Relaxed point defects in Cd4ZnO5 (R3m)

Each is one defect in a periodic cell, named by the atoms that it adds and removes. Nearby atoms may have rearranged, and its site needn't be the most stable one. Unless it was free, the lattice is the bulk crystal's, which may come from another functional.

One interstitial H atom (Cd36HO45Zn9, charge +1), loosely relaxed in r2SCAN:
91
Lattice="-5.2338 -9.0653 0 5.2338 -9.0653 0 1.7446 -5.0363 14.5467" pbc="T T T"
Cd -1.747 -15.098 0.002
Cd 1.753 -15.081 -0.001
Cd -3.494 -12.055 0.011
Cd 0.005 -12.055 0.019
Cd -1.742 -9.019 -0.001
Cd 0.008 -6.01 0.009
Cd -1.727 -3 0.015
O -0.005 -18.134 2.148
O -1.745 -15.128 2.191
O 1.749 -15.095 2.184
O -3.503 -12.059 2.208
O 0.022 -12.059 2.217
O 3.498 -12.086 2.195
O 1.757 -9.065 2.161
O -1.743 -9.036 2.187
O 0 -6.026 2.192
Cd -1.742 -13.066 2.902
Cd 0.017 -16.133 2.985
Cd 1.76 -13.089 3.024
Cd 3.492 -10.066 2.997
Cd -3.496 -10.034 2.999
Cd 0.006 -10.032 2.999
Cd 1.726 -7.064 2.993
Cd -1.746 -7.026 3.03
Cd -0.006 -4.022 3.034
H -1.75 -14.769 4.751
O -1.736 -13.842 5.039
O 0.001 -16.176 5.204
O 1.757 -13.1 5.234
O 3.483 -10.107 5.206
O -3.523 -9.994 5.212
O 0.018 -9.995 5.213
O 1.735 -7.102 5.211
O -1.75 -7.032 5.237
O -0.021 -4.033 5.24
Zn 1.722 -17.055 5.774
Zn 0.202 -14.226 5.817
Zn 3.482 -14.103 5.78
Zn 1.753 -11.086 5.76
Zn 5.209 -11.081 5.761
Zn 3.489 -8.142 5.762
Zn 0.007 -7.991 5.768
Zn 1.529 -5.163 5.824
Zn -1.753 -10.453 5.87
O 1.764 -17.116 7.704
O 0.021 -14.112 7.715
O 3.482 -14.093 7.708
O 1.734 -11.063 7.678
O 5.234 -11.059 7.681
O -1.751 -11.044 7.662
O -0.027 -8.053 7.699
O 3.489 -8.065 7.681
O 1.718 -5.043 7.718
Cd 0.002 -18.116 8.537
Cd -1.749 -15.114 8.509
Cd -3.497 -12.075 8.5
Cd -0.009 -12.078 8.493
Cd 3.481 -12.065 8.516
Cd 1.732 -9.052 8.523
Cd 1.76 -15.113 8.591
Cd -1.751 -9.035 8.625
Cd -0.034 -6.049 8.58
O 0.01 -18.116 10.706
O -1.736 -15.106 10.683
O 1.751 -15.105 10.749
O -3.477 -12.068 10.67
O -0.002 -12.075 10.663
O 3.489 -12.065 10.686
O 1.749 -9.06 10.692
O -0.003 -6.043 10.737
O -1.743 -9.061 10.767
Cd -1.742 -13.089 11.513
Cd 1.74 -13.067 11.528
Cd 5.238 -13.07 11.509
Cd 3.492 -10.059 11.543
Cd 1.757 -7.05 11.537
Cd 1.73 -19.145 11.568
Cd -0.011 -16.109 11.565
Cd 3.49 -16.108 11.595
Cd 0.02 -10.082 11.55
O 1.744 -19.107 13.743
O 0.005 -16.083 13.745
O -1.735 -13.059 13.692
O 1.748 -13.054 13.706
O 5.242 -13.064 13.685
O 0.011 -10.046 13.723
O 3.5 -10.038 13.724
O 1.753 -7.029 13.712
O 3.501 -16.093 13.761
Cd 1.749 -23.135 14.511
Cd 3.495 -14.058 14.526

One interstitial H atom (Cd36HO45Zn9, charge -1), loosely relaxed in r2SCAN:
91
Lattice="-5.2338 -9.0653 0 5.2338 -9.0653 0 1.7446 -5.0363 14.5467" pbc="T T T"
Cd -1.723 -15.102 0.025
Cd -3.475 -12.068 0.022
Cd 0.004 -12.079 0.016
Cd 3.496 -12.081 0.017
Cd 1.745 -9.054 0.017
O -0.043 -18.161 2.109
O 1.763 -15.048 2.101
O -1.686 -9.084 2.101
O -1.697 -15.117 2.201
O -3.467 -12.056 2.198
O 0.015 -12.08 2.189
O 3.501 -12.086 2.19
O 1.752 -9.06 2.19
O 0.001 -6.047 2.175
Cd 0.069 -16.146 3.032
Cd -1.73 -13.092 3.04
Cd 1.756 -13.099 3.05
Cd -0.001 -10.061 3.049
Cd 3.498 -10.068 3.049
Cd -3.48 -10.011 3.03
Cd -1.771 -7.066 3.021
Cd 1.76 -7.038 3.025
Cd 0.019 -4.026 3.026
H 1.749 -17.125 3.861
O -1.762 -13.107 5.239
O 1.737 -13.099 5.249
O -0.003 -10.08 5.25
O 3.468 -10.085 5.248
O 1.735 -7.05 5.225
O -1.617 -6.976 5.247
O -0.002 -4.038 5.228
O -0.147 -16.051 5.256
O -3.505 -10.237 5.253
Zn 1.73 -17.133 5.574
Zn 1.731 -5.048 5.746
Zn -0.039 -14.114 5.764
Zn 3.508 -14.106 5.766
Zn -1.77 -11.109 5.762
Zn 1.731 -11.093 5.762
Zn 5.227 -11.11 5.76
Zn 0.006 -8.041 5.763
Zn 3.458 -8.045 5.762
O 1.736 -17.128 7.516
O -0.007 -14.096 7.709
O 3.484 -14.089 7.713
O -1.745 -11.089 7.707
O 1.734 -11.086 7.7
O 5.206 -11.093 7.704
O 0.005 -8.07 7.709
O 3.463 -8.074 7.706
O 1.73 -5.046 7.686
Cd 0.017 -18.119 8.44
Cd 1.737 -15.151 8.448
Cd -1.789 -9.05 8.448
Cd -1.757 -15.119 8.491
Cd -3.506 -12.092 8.488
Cd -0.007 -12.089 8.519
Cd 3.468 -12.084 8.533
Cd 1.733 -9.083 8.533
Cd -0.015 -6.052 8.51
O -0.002 -18.131 10.629
O 1.75 -15.127 10.638
O -1.76 -9.053 10.638
O -1.747 -15.118 10.672
O -3.5 -12.086 10.67
O 0.002 -12.086 10.696
O 3.483 -12.073 10.708
O 1.754 -9.078 10.708
O -0.002 -6.047 10.693
Cd 1.732 -19.132 11.493
Cd 0.001 -16.127 11.493
Cd 3.481 -16.121 11.527
Cd -1.757 -13.099 11.49
Cd 1.742 -13.118 11.502
Cd 5.226 -13.094 11.519
Cd -0.024 -10.062 11.501
Cd 3.508 -10.061 11.548
Cd 1.743 -7.057 11.52
O 1.736 -19.114 13.666
O 0.013 -16.127 13.667
O 3.497 -16.107 13.703
O -1.744 -13.087 13.662
O 1.764 -13.085 13.676
O 5.224 -13.074 13.691
O 0.016 -10.052 13.675
O 3.508 -10.061 13.726
O 1.757 -7.065 13.691
Cd 0.003 -14.099 14.498
Cd -1.745 -11.065 14.497
Cd 1.741 -11.076 14.542
Cd 1.741 -5.034 14.507

One O vacancy (Cd36O44Zn9), relaxed in HSE06:
89
Lattice="5.2546 9.1012 0 -15.7637 -9.1012 0 -8.7576 -5.0562 14.5029" pbc="T T T"
Cd -10.518 -6.073 0.009
Cd -8.758 -3.023 0.009
Cd -1.742 3.028 0.009
O -15.745 -9.091 2.098
O -14.014 -6.092 2.091
O -7.028 0.011 2.091
O -10.505 -6.065 2.19
O -12.257 -3.032 2.173
O -8.758 -3.036 2.189
O -5.258 -3.036 2.167
O -3.5 0.003 2.173
O -1.753 3.035 2.189
Cd -17.491 -10.099 2.97
Cd -15.755 -7.084 2.978
Cd -12.27 -7.084 2.97
Cd -14.013 -4.072 2.951
Cd -10.511 -4.042 3.011
Cd -7.003 -4.043 3.008
Cd -8.757 -1.001 2.978
Cd -5.279 -0.998 2.951
Cd -3.502 2.019 3.011
O -17.508 -10.109 5.189
O -15.762 -7.079 5.183
O -12.264 -7.081 5.174
O -14.014 -4.051 5.168
O -10.505 -4.043 5.211
O -7.006 -4.045 5.207
O -8.757 -1.01 5.183
O -5.261 -1.01 5.168
O -3.5 2.025 5.211
Zn -14.013 -8.09 5.736
Zn -12.266 -5.055 5.734
Zn -7.003 -2.024 5.749
Zn -3.509 -2.026 5.734
Zn -5.256 1.006 5.734
Zn 0 4.048 5.749
Zn -8.752 -5.053 5.766
Zn -10.503 -2.022 5.759
Zn -1.748 1.016 5.759
O -19.281 -11.132 7.693
O -17.511 -8.073 7.716
O -14.014 -8.091 7.686
O -15.768 -5.052 7.702
O -12.264 -5.055 7.684
O -8.749 -5.051 7.718
O -10.493 -2.028 7.716
O -7.005 -2.028 7.702
O -5.255 1.008 7.684
Cd -15.76 -9.099 8.506
Cd -14.012 -6.068 8.488
Cd -10.512 -6.069 8.484
Cd -12.262 -3.034 8.493
Cd -8.742 -3.038 8.548
Cd -5.265 -3.04 8.538
Cd -7.007 0 8.488
Cd -3.504 -0.001 8.493
Cd -1.747 3.05 8.548
O -21.064 -12.161 10.739
O -19.271 -9.098 10.692
O -15.758 -9.098 10.702
O -14.013 -6.066 10.675
O -10.508 -6.067 10.673
O -17.514 -6.01 10.747
O -8.707 -3.061 10.747
O -12.26 -3.039 10.692
O -7.006 -0.001 10.675
Cd -17.516 -10.113 11.508
Cd -15.758 -7.07 11.513
Cd -12.26 -7.078 11.49
Cd -14.015 -4.052 11.51
Cd -10.505 -4.053 11.509
Cd -8.747 -1.011 11.513
Cd -5.262 -1.011 11.51
Cd -3.508 2.03 11.509
Cd -22.766 -13.144 11.701
O -21.063 -10.15 13.703
O -17.515 -10.112 13.697
O -12.259 -7.078 13.675
O -19.256 -7.02 13.702
O -15.775 -7.019 13.705
O -14.067 -4.065 13.703
O -10.453 -4.065 13.702
O -8.711 -1.051 13.705
Cd -24.337 -14.051 14.408
Cd -22.769 -11.342 14.401
Cd -15.952 -4.946 14.401
Cd -21.012 -8.092 14.489
Cd -14.017 -8.093 14.484
Cd -12.26 -5.05 14.489

N in place of one O atom (Cd36NO44Zn9, charge +1, atomic moments summing to 1.7 μB), loosely relaxed in r2SCAN:
90
Lattice="-5.2338 -9.0653 0 5.2338 -9.0653 0 1.7446 -5.0363 14.5467" pbc="T T T"
Cd 1.694 -15.097 0.037
Cd 0.012 -12.074 0.013
Cd 1.747 -9.061 0.009
Cd -0.018 -6.047 0.015
Cd 3.462 -6.021 0.002
Cd 1.743 -3.031 0.009
Cd -0.01 -18.106 0.062
O -0.026 -18.138 2.218
O -1.751 -15.105 2.176
O 1.731 -15.095 2.198
O -3.493 -12.084 2.182
O -0.006 -12.075 2.187
O 3.485 -12.091 2.17
O -1.763 -9.057 2.162
O 1.729 -9.061 2.182
O -0.009 -6.043 2.185
Cd -0.019 -16.11 3.044
Cd -1.752 -13.093 3.035
Cd 1.736 -13.079 3.045
Cd -3.501 -10.075 3.039
Cd -0.022 -10.061 3.035
Cd 3.454 -10.086 3.045
Cd -1.757 -7.045 3.038
Cd 1.737 -7.043 3.037
Cd -0.005 -4.027 3.036
O 0.003 -16.126 5.239
O -1.741 -13.101 5.234
O 1.749 -13.098 5.24
O -3.484 -10.08 5.235
O 0.003 -10.078 5.232
O 3.496 -10.083 5.241
O -1.74 -7.059 5.234
O 1.751 -7.058 5.236
O 0.004 -4.033 5.235
Zn 1.747 -17.13 5.763
Zn 0.002 -14.113 5.759
Zn 3.495 -14.11 5.763
Zn -1.744 -11.091 5.759
Zn 1.749 -11.086 5.761
Zn 5.241 -11.09 5.762
Zn 0.004 -8.061 5.764
Zn 3.491 -8.067 5.762
Zn 1.747 -5.044 5.761
O 1.748 -17.124 7.695
O 0.007 -14.106 7.69
O 3.494 -14.102 7.697
O -1.744 -11.077 7.691
O 1.754 -11.071 7.695
O 5.242 -11.084 7.7
O 0.003 -8.057 7.696
O 3.488 -8.066 7.697
O 1.743 -5.036 7.695
Cd 0.002 -18.129 8.506
Cd -1.743 -15.11 8.492
Cd 1.748 -15.11 8.514
Cd -3.482 -12.091 8.512
Cd 0.003 -12.089 8.486
Cd 3.49 -12.09 8.511
Cd -1.744 -9.063 8.513
Cd 1.74 -9.06 8.522
Cd 0.001 -6.044 8.521
O 0 -18.141 10.686
O -1.737 -15.11 10.669
O 1.747 -15.109 10.692
O -3.458 -12.104 10.695
O 0.022 -12.079 10.663
O 3.506 -12.09 10.692
O -1.745 -9.067 10.691
O 1.738 -9.054 10.705
O 0.006 -6.041 10.699
Cd 1.743 -19.141 11.517
Cd 0.003 -16.126 11.509
Cd 3.49 -16.117 11.523
Cd -1.699 -13.105 11.5
Cd 1.754 -13.095 11.512
Cd 5.246 -13.095 11.526
Cd -0.006 -10.074 11.519
Cd 3.482 -10.073 11.515
Cd 1.753 -7.038 11.526
O 1.731 -19.127 13.702
O -0.002 -16.126 13.697
O 3.502 -16.108 13.708
N -1.745 -13.088 13.674
O 1.731 -13.103 13.705
O 5.252 -13.091 13.716
O -0.044 -10.094 13.717
O 3.457 -10.072 13.697
O 1.751 -7.004 13.723
Cd 0.011 -14.132 14.542
Cd 0.006 -8.059 14.544

N in place of one O atom (Cd36NO44Zn9, charge +3, atomic moments summing to 1.5 μB), loosely relaxed in r2SCAN:
90
Lattice="-5.2338 -9.0653 0 5.2338 -9.0653 0 1.7446 -5.0363 14.5467" pbc="T T T"
Cd -1.73 -9.054 0.043
Cd -3.473 -6.047 0.05
Cd 0.01 -6.037 0.041
Cd 3.481 -6.046 0.031
Cd -1.719 -3.018 0.043
Cd 1.743 -3.026 0.023
Cd 0.01 -12.092 0.06
O -0.049 -18.09 2.135
O -1.737 -15.097 2.223
O 1.761 -15.115 2.232
O -3.489 -12.089 2.239
O 3.512 -12.078 2.223
O 1.82 -9.021 2.15
O 0.009 -6.048 2.224
O 0.028 -12.089 2.27
O -1.732 -9.072 2.251
Cd -1.734 -13.088 2.934
Cd -3.562 -10.034 2.894
Cd 0.095 -10.029 2.901
Cd 0.005 -16.115 3.006
Cd 1.792 -13.107 3.03
Cd 3.503 -10.067 3.022
Cd -1.733 -7.046 3.048
Cd 1.754 -7.045 3.019
Cd -0.008 -4.043 3.038
O -0.005 -16.116 5.229
O 3.49 -10.073 5.234
O -3.561 -9.895 5.175
O 0.068 -9.901 5.176
O 1.748 -7.056 5.239
O 1.773 -13.074 5.253
O -1.744 -7.009 5.268
O -0.017 -4.004 5.263
N -1.78 -13.276 5.37
Zn -1.747 -10.231 5.362
Zn 1.768 -11.06 5.727
Zn 5.203 -11.056 5.749
Zn 1.713 -16.991 5.772
Zn 0.309 -14.273 5.821
Zn 3.497 -14.075 5.785
Zn 3.491 -8.078 5.757
Zn 0.026 -7.926 5.771
Zn 1.467 -5.198 5.827
O -1.76 -12.22 6.054
O 1.758 -17.132 7.703
O 0.004 -14.122 7.705
O 3.478 -14.07 7.722
O 1.671 -11.041 7.651
O 5.3 -11.036 7.674
O -0.046 -8.093 7.699
O 3.488 -8.07 7.679
O 1.728 -5.069 7.722
Cd 3.478 -12.011 8.469
Cd 1.742 -9.039 8.543
Cd -0.018 -18.1 8.571
Cd -1.746 -15.147 8.551
Cd 1.764 -15.11 8.606
Cd -3.695 -12.22 8.636
Cd 0.186 -12.206 8.623
Cd -0.049 -6.065 8.583
Cd -1.768 -8.814 8.728
O 3.466 -12.057 10.635
O 0.003 -18.118 10.725
O -1.741 -15.101 10.705
O -3.462 -12.062 10.714
O -0.038 -12.058 10.704
O 1.73 -9.061 10.696
O -0.022 -6.05 10.73
O 1.742 -15.102 10.753
O -1.76 -9.087 10.797
Cd 5.191 -13.072 11.52
Cd 1.697 -19.136 11.636
Cd -0.018 -16.11 11.606
Cd 3.474 -16.099 11.645
Cd -1.75 -13.11 11.591
Cd 1.746 -13.064 11.567
Cd 0.023 -10.061 11.613
Cd 3.474 -10.061 11.56
Cd 1.744 -7.049 11.558
O -1.721 -13.088 13.747
O 1.742 -13.078 13.726
O 5.241 -13.059 13.673
O 3.495 -10.071 13.731
O 1.76 -7.054 13.727
O 1.755 -19.14 13.79
O 0.016 -16.114 13.78
O 3.499 -16.118 13.796
O 0.01 -10.069 13.766
Cd 3.51 -14.068 14.519
Cd 6.963 -14.088 14.5

N in place of one O atom (Cd36NO44Zn9, atomic moments summing to 0.8 μB), relaxed in r2SCAN:
90
Lattice="-5.2338 -9.0653 0 5.2338 -9.0653 0 1.7446 -5.0363 14.5467" pbc="T T T"
Cd 0.001 -18.121 0.009
Cd -1.742 -15.098 0.031
Cd 1.749 -15.102 0.017
Cd -3.487 -12.08 0.025
Cd 3.491 -12.083 0.007
Cd -1.743 -9.058 0.015
Cd 1.745 -9.059 0.005
Cd -0.003 -6.042 0.017
O -0.001 -18.12 2.186
O -1.734 -15.075 2.219
O 1.75 -15.101 2.194
O -3.47 -12.079 2.212
O 0.048 -12.053 2.165
O 3.513 -12.079 2.184
O -1.74 -9.057 2.192
O 1.762 -9.038 2.183
O 0.007 -6.037 2.195
Cd 0.007 -16.114 3.044
Cd 1.769 -13.085 3.04
Cd -1.693 -13.046 2.988
Cd -3.494 -10.051 3.042
Cd 3.489 -10.067 3.038
Cd 0.017 -10.043 3.038
Cd -1.741 -7.043 3.047
Cd 1.749 -7.034 3.056
Cd 0.01 -4.026 3.054
O 0.008 -16.15 5.237
N -1.758 -13.115 5.243
O 1.761 -13.105 5.231
O -3.502 -10.071 5.234
O 0.01 -10.076 5.229
O 3.488 -10.085 5.235
O -1.743 -7.064 5.243
O 1.74 -7.076 5.248
O -0.017 -4.034 5.246
Zn -0.045 -14.102 5.704
Zn -1.76 -11.132 5.703
Zn 1.74 -17.138 5.761
Zn 3.49 -14.109 5.763
Zn 1.74 -11.095 5.76
Zn 5.231 -11.095 5.762
Zn 0 -8.074 5.761
Zn 3.49 -8.076 5.762
Zn 1.789 -5.027 5.756
O -0.013 -14.107 7.645
O -1.749 -11.111 7.646
O 1.74 -17.136 7.7
O 3.481 -14.107 7.701
O 1.745 -11.086 7.697
O 5.234 -11.085 7.7
O -0.006 -8.08 7.7
O 3.49 -8.064 7.699
O 1.729 -5.055 7.696
Cd -0.007 -18.14 8.529
Cd -1.75 -15.114 8.517
Cd 1.726 -15.115 8.497
Cd -3.495 -12.102 8.516
Cd -0.003 -12.099 8.504
Cd 3.487 -12.092 8.525
Cd -1.755 -9.099 8.497
Cd 1.744 -9.072 8.525
Cd -0.018 -6.064 8.517
O 0.002 -18.138 10.709
O -1.741 -15.11 10.694
O 1.741 -15.112 10.679
O -3.483 -12.094 10.693
O 0.002 -12.093 10.68
O 3.494 -12.088 10.705
O -1.743 -9.081 10.679
O 1.751 -9.068 10.706
O 0.008 -6.045 10.699
Cd 1.747 -19.148 11.537
Cd -0.001 -16.119 11.535
Cd 3.488 -16.127 11.51
Cd -1.74 -13.097 11.54
Cd 1.743 -13.101 11.53
Cd 5.237 -13.098 11.542
Cd 0 -10.081 11.532
Cd 1.748 -7.053 11.542
Cd 3.488 -10.078 11.554
O 1.748 -19.136 13.719
O 0 -16.109 13.717
O 3.506 -16.104 13.692
O -1.739 -13.086 13.716
O 1.747 -13.089 13.709
O 5.239 -13.076 13.723
O 0.004 -10.069 13.711
O 3.494 -10.066 13.735
O 1.755 -7.045 13.723
Cd 1.758 -17.11 14.528

N in place of one O atom (Cd36NO44Zn9, charge +2, atomic moments summing to 0.8 μB), loosely relaxed in r2SCAN:
90
Lattice="-5.2338 -9.0653 0 5.2338 -9.0653 0 1.7446 -5.0363 14.5467" pbc="T T T"
Cd 1.745 -15.106 0.013
Cd 0.004 -12.111 0.042
Cd -5.21 -9.084 0.01
Cd 1.768 -9.083 0.001
Cd 0.015 -6.042 -0.001
Cd -3.453 -12.1 0.057
O -1.826 -15.168 2.059
O 0.056 -18.152 2.221
O 1.742 -15.091 2.23
O 3.577 -12.087 2.179
O -1.708 -9.058 2.194
O 1.779 -9.127 2.183
O 0.003 -6.033 2.179
O -3.393 -12.111 2.265
O 0.004 -12.141 2.256
Cd -0.041 -16.103 2.812
Cd -1.706 -13.223 2.98
Cd 1.829 -13.06 2.986
Cd -3.43 -10.082 3.017
Cd 0.018 -10.096 2.987
Cd 3.527 -10.089 3.008
Cd 1.713 -7.107 2.97
Cd -1.73 -7.042 2.985
Cd 0.052 -4.043 3.023
O -0.988 -15.607 4.913
N -1.45 -14.331 5.096
O 1.932 -12.964 5.209
O 0.056 -10.065 5.215
O -3.403 -10.02 5.248
O 3.55 -10.044 5.217
O 1.519 -7.183 5.167
O -1.738 -6.996 5.209
O 0.117 -4.036 5.229
Zn 1.723 -5.252 5.733
Zn 3.618 -14.042 5.77
Zn 5.273 -11.104 5.762
Zn 1.857 -10.997 5.782
Zn 3.141 -8.16 5.763
Zn -0.077 -8.063 5.8
Zn 2.16 -17.251 5.914
Zn 0.263 -13.637 5.859
Zn -1.641 -10.603 5.927
O 3.431 -8.02 7.644
O 1.763 -5.09 7.646
O 1.695 -17.093 7.719
O 3.53 -14.092 7.686
O 0.086 -14.007 7.7
O -1.743 -11.108 7.724
O 5.251 -11.069 7.674
O 1.755 -11.029 7.7
O -0.141 -8.12 7.723
Cd -0.088 -18.124 8.501
Cd -1.674 -15.069 8.49
Cd -3.524 -12.152 8.507
Cd 3.495 -12.071 8.526
Cd 0.015 -6.078 8.539
Cd 1.797 -15.07 8.576
Cd 0.044 -12.01 8.643
Cd 1.686 -9.011 8.558
Cd -1.846 -9.092 8.702
O -0.003 -18.123 10.666
O -1.708 -15.102 10.66
O 1.757 -15.114 10.727
O -3.475 -12.104 10.672
O 3.498 -12.089 10.691
O 1.719 -9.045 10.708
O 0.014 -6.086 10.701
O 0.01 -12.075 10.778
O -1.774 -9.082 10.819
Cd 5.239 -13.122 11.503
Cd 3.473 -10.062 11.503
Cd 1.684 -19.176 11.566
Cd 0.003 -16.127 11.562
Cd 3.496 -16.106 11.598
Cd -1.751 -13.107 11.562
Cd 1.767 -13.098 11.571
Cd 0.008 -10.057 11.61
Cd 1.79 -7.031 11.554
O 1.74 -19.152 13.742
O 0.023 -16.127 13.742
O 5.265 -13.155 13.682
O -1.728 -13.093 13.741
O 1.777 -13.097 13.742
O 3.464 -10.037 13.677
O 1.807 -7.062 13.733
O 3.494 -16.147 13.767
O 0.002 -10.072 13.772
Cd 5.184 -11.116 14.421
Cd 0.023 -14.104 14.545
Cd 0.043 -8.045 14.542

N in place of one O atom (Cd36NO44Zn9, charge -1), relaxed in r2SCAN:
90
Lattice="-5.2338 -9.0653 0 5.2338 -9.0653 0 1.7446 -5.0363 14.5467" pbc="T T T"
Cd 0.001 -18.125 0.025
Cd 1.738 -15.101 0.02
Cd 3.494 -12.082 0.033
Cd -1.746 -9.066 0.022
Cd 1.749 -9.059 0.032
Cd 0.005 -6.037 0.027
O -1.746 -15.113 2.134
O -3.494 -12.084 2.132
O 0 -12.086 2.14
O 0.012 -18.123 2.2
O 1.744 -15.106 2.194
O 3.493 -12.095 2.208
O -1.742 -9.065 2.196
O 1.742 -9.062 2.207
O 0.003 -6.044 2.2
Cd 3.494 -10.071 3.047
Cd -0.022 -16.094 3.052
Cd -1.754 -13.096 3.075
Cd 1.716 -13.084 3.051
Cd -3.483 -10.099 3.051
Cd -0.007 -10.099 3.051
Cd -1.749 -7.05 3.051
Cd 1.763 -7.034 3.055
Cd 0.027 -4.023 3.054
O 0.005 -16.151 5.245
N -1.741 -13.1 5.234
O 1.769 -13.099 5.244
O -3.507 -10.07 5.245
O 0.026 -10.063 5.244
O 3.491 -10.083 5.245
O -1.743 -7.064 5.246
O 1.739 -7.081 5.248
O -0.027 -4.033 5.246
Zn -0.072 -14.057 5.75
Zn -1.738 -11.179 5.747
Zn 1.831 -5.003 5.739
Zn 1.732 -17.143 5.759
Zn 3.489 -14.105 5.761
Zn 1.742 -11.092 5.76
Zn 5.238 -11.098 5.76
Zn 0.005 -8.073 5.761
Zn 3.49 -8.066 5.76
O 1.75 -17.129 7.701
O 0.03 -14.117 7.707
O 3.491 -14.111 7.702
O -1.735 -11.059 7.705
O 1.746 -11.086 7.702
O 5.234 -11.09 7.702
O 0.001 -8.063 7.702
O 3.489 -8.063 7.701
O 1.727 -5.054 7.696
Cd 0.001 -18.138 8.498
Cd -1.743 -15.1 8.488
Cd 1.756 -15.122 8.523
Cd -3.476 -12.1 8.485
Cd -0.007 -12.098 8.509
Cd 3.487 -12.099 8.509
Cd -1.742 -9.061 8.521
Cd 1.741 -9.071 8.509
Cd -0.004 -6.052 8.513
O 0.003 -18.133 10.68
O -1.746 -15.104 10.676
O 1.759 -15.108 10.705
O -3.483 -12.097 10.674
O 0.006 -12.088 10.698
O 3.49 -12.097 10.69
O -1.732 -9.061 10.703
O 1.741 -9.065 10.69
O -0.001 -6.048 10.693
Cd 1.748 -19.147 11.503
Cd -0.003 -16.114 11.505
Cd 3.496 -16.117 11.549
Cd -1.744 -13.097 11.532
Cd 1.745 -13.096 11.544
Cd 5.239 -13.099 11.52
Cd 0.003 -10.076 11.544
Cd 3.488 -10.077 11.506
Cd 1.746 -7.048 11.521
O 1.753 -19.139 13.679
O -0.001 -16.101 13.681
O 3.501 -16.107 13.722
O -1.741 -13.088 13.712
O 1.749 -13.09 13.723
O 5.237 -13.104 13.698
O 0.004 -10.068 13.723
O 3.481 -10.074 13.681
O 1.733 -7.037 13.698
Cd 1.736 -17.123 14.527
Cd 5.231 -11.076 14.521
Cd 3.486 -8.054 14.52

One Cd vacancy (Cd35O45Zn9, net moment 1.9 μB), relaxed in r2SCAN:
89
Lattice="-3.4889 4.0286 14.5494 -8.7221 -5.0357 14.5494 -1.7444 -1.0071 29.0989" pbc="T T T"
Cd -0.004 -0.002 0.066
Cd -1.747 -1.008 3.036
O -1.746 -1.008 5.243
O -3.495 -2.018 7.71
O -1.751 1.014 7.698
O -5.235 -3.023 10.727
O -3.499 0.008 10.702
Cd -1.745 -1.007 11.509
O -6.987 -4.034 13.746
O -5.235 -0.997 13.739
O -1.749 -1.01 13.682
O -3.501 2.023 13.733
Cd -3.481 -2.01 14.564
Cd -5.235 1.012 14.608
O -6.973 -2.017 16.745
O -3.496 -2.018 16.739
O -8.703 -5.025 16.797
O -5.236 0.984 16.79
Cd -8.742 -2.969 17.599
Cd -5.233 -3.021 17.585
Cd -7.033 -0.008 17.598
Cd -3.436 -0.009 17.589
O -8.72 -3.014 19.797
O -5.233 -3.021 19.785
O -6.983 -0.005 19.796
O -3.485 -0.006 19.788
Zn -6.977 -4.028 20.305
Zn -5.232 -1.006 20.305
Zn -1.711 -0.988 20.297
Zn -3.487 2.009 20.308
O -6.973 -4.026 22.246
O -5.229 -1.007 22.245
O -1.75 -1.01 22.244
O -3.487 2.005 22.248
O -8.72 -1.005 22.258
Cd -8.724 -5.037 23.043
Cd -6.97 -2.013 23.064
Cd -3.491 -2.016 23.071
Cd -5.234 1.004 23.072
O -8.722 -5.035 25.224
O -10.478 -2.007 25.25
O -6.967 -2.009 25.244
O -3.487 -2.013 25.249
O -5.231 0.994 25.252
Cd -8.721 -3.02 26.057
Cd -5.228 -3.019 26.1
Cd -6.973 -0.004 26.112
Cd -3.488 -0.006 26.107
O -8.722 -3.014 28.229
O -5.221 -3.014 28.275
O -6.97 -0.007 28.289
O -3.488 -0.015 28.282
Cd -10.45 -4.037 29.086
Cd -6.992 -4.037 29.085
Cd -8.721 -1.018 29.121
Cd -5.23 -1.011 29.158
O -10.58 -3.961 31.204
O -6.863 -3.962 31.203
O -8.722 -1.001 31.295
O -5.254 -0.998 31.339
Cd -10.431 -2.058 32.148
Cd -7.013 -2.059 32.147
Cd -5.215 1.058 32.138
O -10.459 -2.017 34.347
O -6.985 -2.017 34.346
O -5.236 1.014 34.337
O -8.723 -5.036 34.465
Zn -8.72 -3.063 34.858
Zn -5.238 -3.024 34.868
Zn -6.976 0.001 34.855
Zn -3.493 0.004 34.858
O -8.719 -3.021 36.807
O -6.975 0.003 36.795
Cd -10.464 -4.034 37.622
Cd -6.98 -4.03 37.646
Cd -8.718 -1.001 37.613
Cd -5.236 -1.006 37.621
O -10.466 -4.042 39.799
O -8.712 -1 39.794
Cd -10.465 -2.014 40.606
Cd -8.727 -5.038 40.67
Cd -6.979 -2.008 40.661
Cd -5.238 1.01 40.657
O -10.46 -2.017 42.778
Cd -12.21 -3.003 43.635
Cd -8.731 -3.015 43.67
O -12.209 -3.153 45.754
Zn -10.501 -1.992 49.408
Cd -12.215 -3.017 52.172
